Relaxed crystal structures

Fe8Co2Cu (C2/m), relaxed in r2SCAN:
{"group": "C2/m", "cell": {"a": 14.513, "b": 2.874, "c": 6.359, "beta": 105.49}, "sites": [["Fe", "4i", 0.0921, 0, 0.4545], ["Fe", "4i", 0.1822, 0, 0.9037], ["Fe", "4i", 0.361, 0, 0.8176], ["Fe", "4i", 0.4546, 0, 0.2754], ["Co", "4i", 0.2719, 0, 0.3645], ["Cu", "2a", 0, 0, 0]]}

Ta3Fe8Ga (P3m1), relaxed in r2SCAN:
{"group": "P3m1", "cell": {"a": 4.83, "c": 7.838}, "sites": [["Ta", "1a", 0, 0, 0], ["Ta", "1a", 0, 0, 0.3819], ["Ta", "1b", "1/3", "2/3", 0.5105], ["Fe", "1c", "2/3", "1/3", 0.4414], ["Fe", "1c", "2/3", "1/3", 0.9422], ["Fe", "3d", 0.4967, 0.5033, 0.1929], ["Fe", "3d", 0.8351, 0.1649, 0.6922], ["Ga", "1b", "1/3", "2/3", 0.885]]}
